Relaxed structures from a DFT study of Ni substituting for Si at the asymmetric 104° grain boundary (2 -3 5)/(-1 0 -1) in MnP-type NiSi

They can include metastable forms and reference structures, such as a clean host or a free molecule. Learned potentials proposed many of the starting structures, and made any amorphous part.

A form of the boundary (Ni180Si148), relaxed in r2SCAN:
328
Lattice="8.2657 0 0.0026 -1.4951 15.2944 -0.0009 -3.5686 6.4836 30.1291" pbc="T T T"
Si 4.058 1.303 0.032
Si 3.779 9.523 0.27
Ni 2.828 11.636 0.291
Ni 6.913 11.577 0.28
Si -0.259 15.322 0.528
Ni 0.687 13.234 0.608
Ni 4.837 13.294 0.594
Ni 5.044 5.749 0.845
Si 0.866 8.216 0.783
Si 0.764 10.87 0.838
Si 1.915 3.686 0.921
Ni 0.951 5.799 0.914
Ni 7.095 7.409 1.238
Ni 2.982 7.49 1.221
Si 6.158 9.534 1.327
Si 7.351 2.368 1.449
Si 7.145 5.025 1.415
Si -1.341 13.244 1.815
Ni 1.813 15.337 1.816
Ni 5.991 15.332 1.782
Si 4.34 3.723 2.003
Ni 1.24 1.705 2.066
Ni 5.314 1.606 2.176
Si 5.042 7.435 2.336
Si 4.061 11.921 2.302
Si 3.915 14.567 2.383
Ni -0.076 9.514 2.495
Ni 4.094 9.523 2.515
Ni 1.98 11.154 2.827
Ni 6.192 11.208 2.832
Si 2.125 6.18 2.86
Si 1.082 13.308 2.904
Ni 6.378 3.708 3.112
Si 2.021 8.727 3.073
Ni 2.304 3.841 3.153
Ni 4.253 5.533 3.342
Ni 0.051 5.352 3.372
Si 3.268 1.718 3.52
Si -0.883 7.474 3.54
Si 0.284 3.073 3.747
Si -1.003 15.703 3.852
Si -0.052 11.192 4.054
Ni 3.128 13.185 4.096
Ni -0.919 13.355 4.098
Ni 5.148 14.968 4.338
Si 5.827 1.862 4.545
Ni 5.297 7.485 4.489
Si 5.252 9.8 4.487
Si 5.291 12.598 4.507
Ni 1.094 14.906 4.548
Ni 1.145 7.242 4.627
Ni 4.346 3.607 4.676
Si 6.339 5.296 4.722
Ni 3.181 9.035 4.986
Ni -0.866 9.234 4.98
Si 2.26 11.151 5.093
Si 2.638 5.419 5.161
Ni -0.321 1.859 5.498
Ni 1.876 3.268 5.616
Si 3.206 14.731 5.732
Ni 0.209 4.97 5.845
Ni 3.796 1.6 5.877
Ni -1.032 7.005 5.983
Ni 4.36 11.256 6.017
Ni 4.765 5.788 6.239
Si 1.022 8.773 6.234
Si 0.134 16.329 6.159
Ni 0.271 11.102 6.345
Si 0.291 13.455 6.284
Ni 6.111 3.542 6.448
Ni -1.773 12.726 6.49
Ni 5.201 8.494 6.626
Ni 2.646 7.12 6.676
Si 6.353 10.47 6.702
Ni 2.477 12.767 6.716
Ni 4.602 16.187 6.672
Si 3.735 3.796 6.901
Ni 2.5 10.126 7.148
Si 0.186 3.185 7.333
Ni 1.559 15.094 7.357
Si 5.856 14.594 7.525
Si 0.594 6.636 7.554
Ni -0.762 8.852 7.718
Ni 1.839 4.713 7.828
Si 6.161 6.766 7.916
Si 4.609 12.511 7.853
Ni -1.178 16.357 7.996
Si 3.671 8.363 8.205
Ni 2.533 2.269 8.308
Si 3.118 16.721 8.268
Ni 4.744 10.336 8.359
Ni -0.657 4.949 8.451
Ni 3.885 5.932 8.517
Ni 6.635 2.408 8.646
Si 5.458 4.319 8.625
Si 0.713 10.583 8.588
Ni -0.454 14.093 8.61
Ni 3.809 14.489 8.607
Ni 1.513 8.431 8.67
Ni -1.359 11.55 8.74
Si 1.721 13.499 8.879
Ni 2.713 11.543 9.006
Ni 5.58 8.297 9.434
Ni -0.338 7.149 9.667
Ni 0.53 3.054 9.853
Si 2.64 4.01 9.969
Ni -2.286 15.289 10.049
Ni 1.99 15.517 10.037
Ni 4.559 2.839 10.103
Ni 5.87 5.994 10.14
Ni 1.847 6.13 10.057
Si -0.151 16.191 10.051
Ni -0.622 9.531 10.17
Ni 4.697 12.437 10.215
Ni 3.365 9.319 10.327
Ni 0.583 12.204 10.278
Si 5.578 10.366 10.43
Si -1.452 13.175 10.41
Si 3.882 7.078 10.468
Si -0.282 5.098 10.725
Si 1.275 8.356 10.929
Si 3.935 14.515 10.907
Si 5.252 17.449 10.851
Si 2.645 11.418 11.185
Si 5.561 4.353 11.623
Si -1.489 7.678 11.55
Si 1.537 13.796 11.673
Si 0.199 10.652 11.849
Si 2.868 16.706 11.778
Si 1.398 2.719 12.033
Si 2.675 5.684 12.196
Si -1.321 15.008 12.224
Ni 0.615 6.608 12.349
Ni -0.636 3.602 12.441
Ni 3.506 3.558 12.385
Si 4.249 8.777 12.388
Si 5.606 11.98 12.39
Ni 0.765 15.896 12.388
Ni 4.838 6.517 12.465
Ni -1.936 9.78 12.519
Ni -0.51 12.864 12.526
Ni 4.901 15.869 12.52
Ni 2.169 9.685 12.605
Ni 3.552 12.933 12.576
Ni 1.485 4.441 13.792
Ni 2.829 7.465 13.84
Ni -1.361 7.552 13.827
Ni -1.235 16.808 13.822
Ni 5.565 4.463 13.911
Ni 4.272 10.637 13.87
Ni -2.563 13.771 13.916
Si -0.584 5.39 13.996
Si 0.769 8.413 14.011
Ni 0.079 10.661 14.025
Ni 1.507 13.792 13.969
Ni 2.823 16.795 14
Si 2.203 11.591 14.055
Si 4.957 17.655 14.102
Si 3.639 14.659 14.181
Si 3.517 3.616 14.67
Si 4.844 6.581 14.702
Si 0.772 15.925 14.7
Si -2.003 9.707 14.754
Si -0.553 12.848 14.781
Si 3.765 8.929 15.35
Si 2.439 5.852 15.431
Si 5.215 12.07 15.377
Si -1.632 15.197 15.429
Si -0.305 18.161 15.46
Si -0.427 7.118 15.95
Si -1.745 4.122 16.029
Ni 0.389 4.982 16.13
Si 1.008 10.186 16.075
Ni 3.133 11.116 16.105
Si 2.443 13.364 16.119
Si 3.796 16.387 16.135
Ni 1.705 7.985 16.161
Ni 5.775 8.006 16.215
Ni -2.353 17.314 16.22
Ni 4.446 4.969 16.308
Ni -1.06 11.14 16.26
Ni 4.573 14.225 16.303
Ni 0.383 14.312 16.291
Ni 1.726 17.336 16.339
Ni 1.042 12.092 17.526
Ni -1.689 5.908 17.61
Ni -0.341 8.844 17.554
Ni 3.722 8.913 17.605
Ni 5.148 11.997 17.612
Ni 2.447 5.881 17.742
Si -2.394 9.797 17.74
Si -1.037 13 17.743
Ni -1.626 15.26 17.666
Ni -0.295 18.219 17.745
Ni 3.848 18.175 17.69
Ni 2.597 15.169 17.782
Si 4.533 6.769 17.906
Si 0.537 16.093 17.934
Si 1.813 19.058 18.098
Si 3.013 11.125 18.282
Si 0.343 5.071 18.353
Si 1.675 7.981 18.458
Si -2.349 17.424 18.508
Si 4.701 14.099 18.58
Si 0.567 10.359 18.946
Si -0.724 7.263 19.224
Si 1.937 13.421 19.201
Si -2.04 4.328 19.279
Si 3.493 16.679 19.405
Si 4.664 8.602 19.72
Si -2.366 11.411 19.7
Si -0.67 14.699 19.662
Ni -0.153 12.458 19.804
Ni -1.485 9.341 19.916
Ni 2.628 9.574 19.853
Ni 3.834 12.246 19.961
Ni -2.658 15.783 19.99
Ni -1.347 18.938 20.027
Si 3.363 5.586 20.079
Ni 1.222 6.26 20.093
Ni 5.498 6.489 20.082
Ni 1.365 15.647 20.073
Si 0.571 17.767 20.162
Ni 2.681 18.723 20.278
Ni 3.55 14.628 20.463
Ni -2.368 13.48 20.697
Ni 0.499 10.234 21.124
Si 1.49 8.278 21.252
Ni 4.57 10.227 21.391
Ni -0.597 7.288 21.524
Ni 3.666 7.684 21.521
Si 2.499 11.194 21.542
Ni 1.699 13.347 21.46
Si -2.247 17.458 21.505
Ni -3.423 19.369 21.484
Ni -0.674 15.845 21.613
Ni 3.869 16.828 21.679
Ni -1.532 11.441 21.772
Ni 0.678 19.508 21.822
Si 0.094 5.056 21.862
Si -0.46 13.414 21.925
Ni 4.39 5.42 22.134
Si -2.949 15.011 22.215
Si -1.397 9.266 22.277
Ni 1.373 17.064 22.303
Ni 3.974 12.925 22.412
Si -2.645 7.183 22.605
Si 2.618 15.141 22.577
Ni 1.652 6.684 22.774
Si 3.025 18.592 22.798
Ni 0.712 11.652 22.982
Si -0.524 17.981 23.23
Ni 0.734 9.01 23.415
Si -3.142 11.308 23.429
Ni -1.391 5.59 23.459
Ni -1.99 13.283 23.504
Ni 0.566 14.658 23.455
Ni 4.985 9.051 23.641
Ni -2.9 18.235 23.682
Si 2.921 8.322 23.846
Ni 2.94 10.675 23.785
Si 2.19 13.004 23.897
Ni -1.553 15.989 23.892
Si 3.077 5.448 23.972
Ni -1.148 10.521 24.113
Ni 4.243 14.772 24.147
Ni 3.003 16.807 24.286
Ni -0.584 20.177 24.254
Si 0.006 7.046 24.399
Ni 1.335 18.509 24.514
Ni 3.532 19.918 24.633
Si 0.952 10.626 25.038
Si 0.574 16.358 24.97
Ni 0.031 12.742 25.145
Ni 4.077 12.543 25.15
Si -3.127 16.481 25.409
Ni 2.067 14.535 25.504
Ni -1.134 18.17 25.454
Ni 2.118 6.871 25.582
Si -2.079 9.18 25.623
Si -2.041 11.977 25.644
Ni -2.085 14.292 25.641
Si -2.615 19.915 25.586
Ni -1.936 6.809 25.792
Ni 4.13 8.422 26.032
Ni 0.084 8.592 26.035
Si 3.264 10.585 26.076
Si 4.214 6.074 26.279
Si 2.927 18.704 26.383
Si 4.095 14.303 26.59
Si -0.056 20.059 26.61
Ni -1.041 16.244 26.789
Ni 3.16 16.425 26.759
Ni 0.908 17.936 26.977
Ni -3.167 18.069 27.019
Si 1.191 13.05 27.057
Si 2.129 8.469 27.227
Ni -2.98 10.569 27.298
Ni 1.232 10.623 27.304
Si 1.087 15.597 27.27
Ni -0.883 12.254 27.616
Ni 3.287 12.263 27.636
Si -0.703 7.21 27.747
Si -0.85 9.856 27.829
Si -1.83 14.342 27.794
Ni -2.102 20.171 27.954
Si -1.128 18.054 28.127
Ni 1.972 20.072 28.064
Ni -2.779 6.445 28.349
Ni 1.399 6.44 28.315
Si 4.552 8.533 28.315
Si -3.934 16.752 28.715
Si -4.14 19.409 28.681
Si -2.947 12.243 28.803
Ni 0.23 14.287 28.91
Ni -3.884 14.368 28.893
Ni 2.261 15.978 29.217
Si 1.297 18.092 29.21
Si 2.448 10.907 29.292
Si 2.346 13.561 29.347
Ni -1.832 16.028 29.285
Ni -1.625 8.483 29.536
Ni 2.525 8.543 29.522
Si 3.47 6.455 29.603
Ni 0.384 10.141 29.84
Ni -3.701 10.2 29.85
Si -0.567 12.254 29.861
Si -0.846 20.474 30.099

A form of the boundary (Ni180Si148), relaxed in r2SCAN:
328
Lattice="8.2657 0 -0.0011 -1.4951 15.2944 0 -4.0405 6.7787 30.131" pbc="T T T"
Si 4.073 1.315 0.033
Si 3.741 9.503 0.219
Ni 6.888 11.553 0.231
Ni 2.784 11.616 0.283
Ni 0.659 13.221 0.544
Si -0.281 15.324 0.511
Ni 4.808 13.277 0.572
Si 0.863 8.198 0.766
Si 0.73 10.855 0.794
Si 1.967 3.703 0.934
Ni 5.087 5.754 0.886
Ni 1.015 5.8 1.006
Ni 7.093 7.413 1.252
Ni 2.977 7.484 1.264
Si 6.119 9.527 1.258
Si 7.385 2.397 1.499
Si 7.193 5.043 1.524
Si -1.366 13.24 1.743
Ni 1.788 15.295 1.749
Ni 5.974 15.329 1.788
Ni 1.279 1.709 2.039
Si 4.44 3.72 1.991
Ni 5.341 1.616 2.125
Si 4.007 11.925 2.283
Si 5.031 7.437 2.366
Ni -0.119 9.533 2.446
Si 3.894 14.561 2.359
Ni 4.061 9.532 2.456
Ni 1.935 11.146 2.825
Ni 6.145 11.222 2.784
Si 1.044 13.311 2.864
Si 1.965 8.707 3.03
Si 2.27 6.175 3.07
Ni 2.427 3.835 3.156
Ni 6.471 3.717 3.294
Si 3.291 1.647 3.356
Ni 4.413 5.423 3.426
Ni 0.143 5.397 3.457
Si -0.854 7.533 3.549
Si 0.394 3.119 3.699
Si -1.088 15.797 3.804
Si -0.12 11.226 4.007
Ni -0.994 13.392 4.013
Ni 3.076 13.219 4.078
Ni 5.09 14.983 4.324
Si 5.17 9.888 4.438
Si 5.702 1.842 4.468
Ni 5.31 7.558 4.511
Si 5.233 12.615 4.467
Ni 1.007 14.945 4.453
Ni 1.118 7.313 4.692
Si 6.407 5.516 4.753
Ni 3.099 9.223 4.859
Ni -0.98 9.317 4.939
Si 3.933 3.968 5.044
Si 2.143 11.253 5.09
Ni -0.441 2.049 5.431
Ni 3.692 1.746 5.635
Ni 1.745 3.493 5.599
Si 3.081 14.843 5.635
Ni 0.069 5.118 5.986
Ni 4.241 11.348 5.991
Ni -1.157 15.076 5.984
Ni 5.981 3.623 6.065
Si 2.419 5.56 6.207
Ni -1.079 7.194 6.182
Si 0.256 13.419 6.211
Ni 4.731 5.919 6.291
Si 0.802 8.872 6.296
Ni 0.158 11.163 6.325
Si 1.576 1.518 6.509
Ni -1.903 12.824 6.505
Ni 2.667 7.658 6.614
Ni 5.037 8.67 6.609
Si 6.23 10.618 6.654
Ni 2.389 12.853 6.696
Ni 4.459 16.278 6.67
Ni 2.4 10.186 7.138
Ni 1.443 15.197 7.222
Si -0.142 3.311 7.345
Ni 3.693 3.717 7.332
Si 0.652 6.719 7.655
Si 5.651 14.663 7.684
Ni -0.968 9.106 7.798
Si 4.455 12.59 7.857
Si 5.934 7.155 8.049
Ni 1.505 4.643 8.094
Ni -1.52 16.541 8.136
Si 2.851 16.834 8.223
Si 3.639 8.528 8.353
Ni 4.691 10.432 8.396
Ni 6.277 2.714 8.521
Si 5.237 4.684 8.489
Ni -0.878 5.172 8.49
Ni 3.568 6.21 8.468
Ni 2.235 2.224 8.631
Si 0.553 10.698 8.623
Ni 3.591 14.597 8.601
Ni 1.383 8.576 8.715
Ni -0.582 14.312 8.707
Ni -1.506 11.681 8.76
Si 1.538 13.574 8.77
Ni 2.559 11.642 8.991
Ni -0.57 7.348 9.613
Ni 4.308 3.067 10.011
Ni 0.205 3.199 9.953
Ni 1.686 15.551 10.021
Si 2.345 4.12 10.132
Ni 1.568 6.267 10.11
Ni 5.617 6.254 10.122
Ni -2.557 15.349 10.098
Ni -0.902 9.669 10.213
Ni 4.501 12.569 10.23
Si -0.452 16.302 10.183
Ni 3.153 9.493 10.331
Ni 0.397 12.364 10.27
Si -1.648 13.281 10.425
Si 3.602 7.245 10.47
Si 5.298 10.441 10.486
Si 4.95 17.591 10.742
Si -0.552 5.305 10.763
Si 1.023 8.508 10.949
Si 3.649 14.642 10.904
Si 2.422 11.582 11.182
Si 5.301 4.546 11.577
Si -1.637 7.815 11.571
Si 1.304 13.922 11.701
Si 2.583 16.872 11.683
Si -0.036 10.82 11.843
Si 1.135 2.837 12.1
Si 2.454 5.846 12.223
Si -1.586 15.136 12.27
Ni -0.917 3.721 12.402
Ni 3.263 3.706 12.362
Ni 4.627 6.717 12.437
Ni 0.394 6.764 12.406
Si 4.011 8.946 12.37
Si 5.381 12.124 12.401
Ni 0.508 16.02 12.421
Ni -2.161 9.904 12.527
Ni -0.741 13.002 12.549
Ni 4.63 16.045 12.469
Ni 1.926 9.849 12.605
Ni 3.324 13.077 12.592
Ni 1.243 4.582 13.803
Ni 2.596 7.63 13.831
Ni -1.586 7.684 13.849
Ni 5.331 4.613 13.879
Ni 4.036 10.789 13.869
Ni -2.818 13.926 13.923
Ni -1.495 16.943 13.853
Ni 2.57 16.951 13.945
Si -0.817 5.513 14.009
Si 0.532 8.57 14.024
Ni -0.163 10.811 14.022
Ni 1.257 13.94 13.984
Si 1.962 11.741 14.058
Si 4.702 17.8 14.096
Si 3.386 14.827 14.158
Si 3.282 3.762 14.656
Si 4.611 6.738 14.675
Si 0.528 16.069 14.719
Si -2.242 9.849 14.754
Si -0.807 12.991 14.793
Si 3.533 9.082 15.338
Si 2.198 6.004 15.412
Si 4.968 12.223 15.376
Si -1.885 15.335 15.455
Si -0.556 18.31 15.475
Si -1.976 4.273 16.034
Si -0.66 7.246 15.972
Ni 1.469 8.133 16.147
Si 0.764 10.332 16.072
Ni 2.889 11.262 16.108
Si 2.194 13.503 16.106
Si 3.543 16.56 16.121
Ni 0.156 5.121 16.185
Ni 5.544 8.147 16.207
Ni 4.221 5.13 16.277
Ni -1.31 11.283 16.262
Ni 0.13 14.443 16.3
Ni 4.312 14.388 16.282
Ni -2.605 17.459 16.251
Ni 1.483 17.49 16.328
Ni -0.598 8.995 17.538
Ni 0.8 12.224 17.525
Ni 3.467 9.07 17.582
Ni 4.887 12.169 17.604
Ni -1.904 6.028 17.661
Ni 2.218 6.052 17.709
Si -2.655 9.949 17.729
Ni 2.332 15.308 17.724
Ni -1.901 15.356 17.694
Ni 3.643 18.352 17.729
Si -1.285 13.127 17.761
Ni -0.537 18.367 17.769
Si 4.312 6.937 17.861
Si 0.272 16.226 17.908
Si 1.591 19.236 18.031
Si 2.762 11.253 18.288
Si 0.143 5.201 18.447
Si 1.423 8.151 18.43
Si 4.363 14.258 18.559
Si -2.575 17.526 18.553
Si 0.304 10.49 18.948
Si -0.923 7.431 19.227
Si 1.703 13.564 19.181
Si -2.224 4.482 19.389
Si 3.278 16.767 19.367
Si -2.572 11.632 19.645
Si 4.374 8.791 19.705
Si -0.876 14.828 19.66
Ni -0.427 12.579 19.8
Si 3.178 5.771 19.947
Ni -1.775 9.503 19.901
Ni 2.329 9.709 19.861
Ni 3.628 12.404 19.917
Ni 5.283 6.724 20.032
Ni -2.891 15.819 20.009
Ni 1.158 15.806 20.021
Si 0.381 17.953 19.999
Ni 1.04 6.522 20.109
Ni -1.582 19.006 20.119
Ni 2.521 18.874 20.177
Ni 3.297 14.725 20.518
Ni 0.167 10.431 21.14
Ni 3.308 7.761 21.424
Si 1.189 8.499 21.361
Ni 4.233 10.392 21.37
Ni 1.344 13.497 21.415
Ni -0.864 7.475 21.529
Si 2.173 11.375 21.508
Ni 0.491 19.849 21.499
Ni 3.604 16.901 21.641
Si -2.511 17.389 21.642
Ni -3.551 19.359 21.61
Ni -1.965 11.64 21.735
Ni -0.842 15.863 21.662
Si -0.912 13.545 21.777
Si -0.125 5.239 21.908
Ni 4.247 5.532 21.995
Ni 1.221 17.43 22.036
Si -3.208 14.918 22.081
Si -1.729 9.483 22.274
Ni 3.694 12.967 22.333
Si -2.925 7.41 22.447
Si 2.074 15.354 22.476
Ni -0.967 18.356 22.799
Si 2.868 18.762 22.786
Ni 1.283 6.876 22.909
Ni 0.326 11.887 22.993
Ni 0.337 9.219 23.435
Ni -1.733 5.795 23.461
Si -3.504 11.455 23.477
Ni -2.31 13.403 23.522
Ni 0.06 14.415 23.517
Ni 4.63 9.248 23.625
Si 1.15 20.555 23.622
Ni 2.568 10.91 23.806
Si 1.924 13.201 23.835
Ni -2.005 16.154 23.839
Si 2.471 8.653 23.92
Ni 3.805 14.878 23.949
Si 0.307 16.513 23.924
Ni 3.883 6.997 24.147
Ni -1.515 10.725 24.14
Ni 2.657 16.955 24.145
Ni -3.255 18.45 24.066
Si -0.355 7.23 24.495
Ni 0.981 18.58 24.532
Ni -0.966 20.327 24.496
Ni 3.167 20.023 24.7
Si 0.583 10.82 25.04
Si -1.207 18.105 25.086
Ni 3.706 12.756 25.191
Ni -0.373 12.85 25.272
Ni 1.608 14.76 25.439
Si -3.681 16.557 25.377
Ni -2.584 14.514 25.619
Ni 1.719 7.128 25.678
Si -2.507 9.458 25.664
Si -2.444 12.185 25.692
Si -2.976 20.231 25.662
Ni -2.364 7.09 25.807
Ni 3.72 8.681 26.118
Ni -0.35 8.854 26.053
Si 2.846 10.846 26.124
Si 3.814 6.276 26.327
Si 2.332 18.954 26.432
Si 3.58 14.54 26.582
Ni -1.687 16.65 26.705
Ni 2.583 16.676 26.674
Ni -3.745 18.356 26.837
Si -0.565 20.426 26.774
Ni 0.299 18.238 26.975
Si 0.761 13.366 27.1
Si 0.456 15.898 27.06
Si 1.682 8.762 27.267
Ni -3.419 10.85 27.347
Ni 0.791 10.927 27.306
Ni -1.335 12.541 27.675
Ni 2.845 12.54 27.685
Si -1.168 7.512 27.772
Si -1.281 10.148 27.847
Si -2.305 14.636 27.765
Ni -2.615 20.457 28.006
Si -1.714 18.353 28.139
Ni 1.448 20.364 28.091
Ni -3.247 6.744 28.343
Ni 0.938 6.778 28.381
Si 4.092 8.832 28.388
Si -4.467 17.029 28.606
Si -4.659 19.675 28.632
Si -3.392 12.546 28.872
Ni -0.251 14.589 28.867
Ni -4.367 14.659 28.879
Ni 1.711 16.273 29.125
Ni -2.361 16.318 29.244
Si 0.759 18.37 29.197
Si 1.997 11.218 29.336
Si 1.863 13.875 29.365
Si 3.007 6.749 29.619
Ni -2.082 8.796 29.558
Ni 2.067 8.852 29.587
Ni -0.058 10.457 29.847
Ni -4.162 10.52 29.899
Si -1.015 12.569 29.911
Si -1.347 20.758 30.098
